Relaxed crystal structures

Mg2Ru5Sb3 (R-3m), relaxed in r2SCAN:
{"group": "R-3m", "cell": {"a": 4.437, "c": 27.466}, "sites": [["Sb", "3a", 0, 0, 0], ["Ru", "6c", 0, 0, 0.102], ["Sb", "6c", 0, 0, 0.2054], ["Ru", "6c", 0, 0, 0.3012], ["Mg", "6c", 0, 0, 0.3997], ["Ru", "3b", 0, 0, 0.5]]}

MgCoRuSb (F-43m), relaxed in r2SCAN:
{"group": "F-43m", "cell": {"a": 6.184}, "sites": [["Mg", "4b", 0.5, 0.5, 0.5], ["Ru", "4c", 0.25, 0.25, 0.25], ["Co", "4d", 0.75, 0.75, 0.75], ["Sb", "4a", 0, 0, 0]]}

MgRu2Sb (P63/mmc), relaxed in r2SCAN:
{"group": "P6_3/mmc", "cell": {"a": 4.427, "c": 8.045}, "sites": [["Mg", "2c", "1/3", "2/3", 0.25], ["Sb", "2a", 0, 0, 0], ["Ru", "4f", "1/3", "2/3", 0.5917]]}

MgRu2Sb (I4/mmm), relaxed in r2SCAN:
{"group": "I4/mmm", "cell": {"a": 4.414, "c": 12.607}, "sites": [["Mg", "4e", 0, 0, 0.1193], ["Sb", "4e", 0, 0, 0.3702], ["Ru", "4c", 0, 0.5, 0], ["Ru", "4d", 0, 0.5, 0.25]]}
